Relaxed structures: F-43m InSb(110) on P2/c MgWO4(11-1)

3 cells of InSb(110) on 2 of MgWO4(11-1), with [001] along [101]; the film is strained by +3.5% and −5.0% in the plane and −0.1% along its normal. The learned potential PET-MAD placed the film on the substrate, for up to three pairs of terminations. DFT then relaxed up to 6 Å on each side of the interface, with the rest of the substrate held and the rest of the film rigid, and the same atoms of each slab alone.

The interface (30 In, 28 Mg, 112 O, 30 Sb and 28 W atoms), relaxed in r2SCAN+rVV10:
228
Lattice="6.7404 0 0 -0.3543 13.1814 0 0 0 56" pbc="T T F"
O 6.048 5.071 6.563
O 3.494 5.182 6.582
O 2.5 11.661 6.563
O -0.053 11.772 6.582
O 5.245 0.615 6.811
O 1.698 7.206 6.811
Mg 3.321 0.493 7.343
O 3.658 2.734 7.338
Mg 6.514 7.084 7.343
O 0.111 9.324 7.338
O 1.34 1.026 7.37
O 4.533 7.616 7.37
W 5.015 4.012 7.569
W 1.467 10.602 7.569
W 3.065 6.537 7.663
W 6.258 13.128 7.663
Mg 1.688 3.04 7.921
Mg 4.881 9.631 7.921
O 6.362 3.006 8.249
O 2.814 9.597 8.249
O 1.801 4.996 8.535
O 4.994 11.587 8.535
O 4.561 5.107 8.907
O 1.014 11.698 8.907
O 3.582 0.327 9.377
O 0.035 6.917 9.377
O 6.269 0.431 9.52
O 2.722 7.022 9.52
O 1.852 2.356 9.829
O 5.045 8.946 9.829
Mg 6.566 2.302 10.262
W 1.45 5.566 10.308
Mg 3.018 8.893 10.262
W 4.643 12.157 10.308
O 4.554 2.744 10.449
O 1.007 9.335 10.449
O 0.089 4.425 10.585
O 3.282 11.015 10.585
W 3.21 1.598 10.732
W 6.403 8.189 10.732
Mg 4.818 4.832 10.856
Mg 1.271 11.423 10.856
O 2.783 4.796 11.217
O 5.976 11.387 11.217
O 1.838 0.156 11.491
O 5.031 6.747 11.491
O 4.546 0.265 11.647
O 0.999 6.855 11.647
O 0.066 2.059 12.313
O 3.259 8.65 12.313
O 2.771 2.172 12.502
O 5.963 8.763 12.502
O 5.022 4.12 12.762
O 1.475 10.711 12.762
Mg 3.015 4.068 13.213
Mg 6.208 10.659 13.213
W 1.418 0.711 13.25
W 4.611 7.302 13.25
O 1.007 4.491 13.38
O 4.2 11.082 13.38
O 3.249 6.165 13.512
O -0.299 12.756 13.512
W 6.385 3.355 13.642
W 2.838 9.945 13.642
Mg 1.241 6.589 13.678
Mg 4.434 13.179 13.678
O 5.974 6.536 14.13
O 2.427 13.127 14.13
O 5.033 1.894 14.39
O 1.485 8.484 14.39
O 0.997 2.007 14.579
O 4.19 8.597 14.579
O 3.259 3.804 15.221
O 6.452 10.395 15.221
O 5.963 3.918 15.409
O 2.416 10.508 15.409
O 1.475 5.865 15.67
O 4.668 12.456 15.67
Mg 6.208 5.813 16.121
Mg 2.66 12.404 16.121
W 4.611 2.456 16.158
W 1.064 9.047 16.158
O 4.2 6.236 16.288
O 0.653 12.827 16.288
O 3.249 1.32 16.42
O 6.442 7.91 16.42
W 2.838 5.1 16.549
W 6.031 11.691 16.549
Mg 1.241 1.743 16.586
Mg 4.434 8.334 16.586
O 5.974 1.691 17.038
O 2.427 8.281 17.038
O 1.485 3.639 17.298
O 4.679 10.229 17.298
O 4.19 3.752 17.486
O 0.642 10.342 17.486
O 6.452 5.55 18.129
O 2.905 12.14 18.129
O 2.416 5.663 18.317
O 5.609 12.253 18.317
O 1.475 1.02 18.578
O 4.668 7.611 18.578
Mg 6.208 0.968 19.029
Mg 2.66 7.558 19.029
W 1.064 4.202 19.066
W 4.257 10.792 19.066
O 4.2 1.391 19.196
O 0.653 7.981 19.196
O 6.442 3.065 19.328
O 2.894 9.656 19.328
W 2.838 0.254 19.457
Mg 4.434 3.488 19.494
W 6.031 6.845 19.457
Mg 0.887 10.079 19.494
O 2.427 3.436 19.946
O 5.62 10.027 19.946
O 4.678 5.384 20.206
O 1.131 11.975 20.206
O 0.642 5.497 20.394
O 3.836 12.088 20.394
O 6.472 0.704 21.039
O 2.881 7.285 21.062
O 2.432 0.824 21.22
O 5.589 7.406 21.214
O 4.67 2.773 21.492
O 1.116 9.349 21.5
Mg 2.644 2.717 21.933
W 4.192 5.955 21.939
Mg 5.849 9.291 21.963
W 0.754 12.547 21.99
O 0.636 3.14 22.143
O 3.823 9.702 22.106
O 2.856 4.81 22.255
O 6.145 11.399 22.262
W 6.015 1.975 22.354
Mg 0.839 5.244 22.432
W 2.451 8.605 22.432
Mg 4.152 11.825 22.409
O 2.138 11.783 22.828
O 5.553 5.214 22.87
O 4.773 0.533 23.124
O 1.006 7.15 23.148
O 0.719 0.648 23.309
O 3.769 7.218 23.323
O 2.938 2.473 23.926
O 6.029 9.054 23.966
O 5.653 2.552 24.148
O 2.064 9.181 24.168
O 4.4 11.057 24.398
O 1.03 4.505 24.542
Mg 2.422 11.112 24.729
Mg 5.706 4.463 24.77
W 0.49 7.644 24.917
W 4.458 1.066 24.979
Mg 3.797 6.686 25.225
O 0.494 11.554 25.17
O 2.692 13.126 25.18
W 2.328 3.511 25.294
O 3.783 4.75 25.282
O 5.867 6.511 25.329
W 5.837 10.446 25.349
Mg 1.036 0.431 25.382
O 1.917 6.981 25.721
O 5.796 0.294 25.794
O 1.304 2.273 26.088
O 4.023 2.332 26.238
O 0.123 8.97 26.184
O 5.105 10.681 26.935
Sb 2.421 8.745 28.232
Sb 2.424 4.429 28.256
Sb 2.076 12.922 28.277
In 3.867 2.076 28.62
In 3.975 10.941 28.841
In 3.949 6.619 29.054
Sb 5.938 2.033 30.618
In 0.96 8.732 30.646
In 0.947 4.206 30.684
In 0.764 13.141 30.717
Sb 6.044 6.478 30.828
Sb 5.896 10.881 30.828
In 4.397 2.112 33.028
Sb 2.604 4.277 33.028
In 4.279 6.506 33.028
Sb 2.485 8.671 33.028
In 4.161 10.9 33.028
Sb 2.367 13.065 33.028
Sb 6.033 2.08 35.333
In 0.968 4.309 35.333
Sb 5.915 6.474 35.333
In 0.85 8.703 35.333
Sb 5.797 10.868 35.333
In 0.732 13.097 35.333
In 4.397 2.112 37.637
Sb 2.604 4.277 37.637
In 4.279 6.506 37.637
Sb 2.485 8.671 37.637
In 4.161 10.9 37.637
Sb 2.367 13.065 37.637
Sb 6.033 2.08 39.941
In 0.968 4.309 39.941
Sb 5.915 6.474 39.941
In 0.85 8.703 39.941
Sb 5.797 10.868 39.941
In 0.732 13.097 39.941
In 4.397 2.112 42.246
Sb 2.604 4.277 42.246
In 4.279 6.506 42.246
Sb 2.485 8.671 42.246
In 4.161 10.9 42.246
Sb 2.367 13.065 42.246
Sb 6.033 2.08 44.55
In 0.968 4.309 44.55
Sb 5.915 6.474 44.55
In 0.85 8.703 44.55
Sb 5.797 10.868 44.55
In 0.732 13.097 44.55
Sb 2.654 4.266 46.818
Sb 2.536 8.66 46.818
Sb 2.418 13.054 46.818
In 4.458 2.1 46.919
In 4.34 6.494 46.919
In 4.222 10.888 46.919
In 0.49 4.296 48.564
In 0.372 8.689 48.564
In 0.254 13.083 48.564
Sb 5.837 2.063 49.415
Sb 5.719 6.457 49.415
Sb 5.601 10.85 49.415

The strained slab of F-43m InSb(110) alone (30 In and 30 Sb atoms), relaxed in r2SCAN+rVV10:
60
Lattice="6.7404 0 0 -0.3543 13.1814 0 0 0 34.56" pbc="T T F"
Sb 2.287 4.292 6.638
Sb 2.17 8.687 6.638
Sb 2.051 13.081 6.637
In 3.801 2.13 7.503
In 3.683 6.523 7.504
In 3.565 10.919 7.503
In 0.923 4.336 9.132
In 0.805 8.73 9.132
In 0.687 13.124 9.131
Sb 5.971 2.107 9.256
Sb 5.853 6.501 9.256
Sb 5.735 10.895 9.256
In 4.276 2.15 11.519
Sb 2.482 4.315 11.519
In 4.157 6.544 11.519
Sb 2.364 8.709 11.519
In 4.039 10.938 11.519
Sb 2.246 13.103 11.519
Sb 5.911 2.118 13.823
In 0.846 4.347 13.823
Sb 5.793 6.512 13.823
In 0.728 8.741 13.823
Sb 5.675 10.906 13.823
In 0.61 13.135 13.823
In 4.276 2.15 16.128
Sb 2.482 4.315 16.128
In 4.157 6.544 16.128
Sb 2.364 8.709 16.128
In 4.039 10.938 16.128
Sb 2.246 13.103 16.128
Sb 5.911 2.118 18.432
In 0.846 4.347 18.432
Sb 5.793 6.512 18.432
In 0.728 8.741 18.432
Sb 5.675 10.906 18.432
In 0.61 13.135 18.432
In 4.276 2.15 20.736
Sb 2.482 4.315 20.736
In 4.157 6.544 20.736
Sb 2.364 8.709 20.736
In 4.039 10.938 20.736
Sb 2.246 13.103 20.736
Sb 5.911 2.118 23.041
In 0.846 4.347 23.041
Sb 5.793 6.512 23.041
In 0.728 8.741 23.041
Sb 5.675 10.906 23.041
In 0.61 13.135 23.041
Sb 2.533 4.304 25.309
Sb 2.415 8.698 25.309
Sb 2.297 13.092 25.309
In 4.337 2.138 25.409
In 4.219 6.532 25.409
In 4.101 10.926 25.409
In 0.368 4.334 27.055
In 0.25 8.727 27.055
In 0.132 13.121 27.055
Sb 5.715 2.101 27.906
Sb 5.597 6.495 27.906
Sb 5.479 10.889 27.906
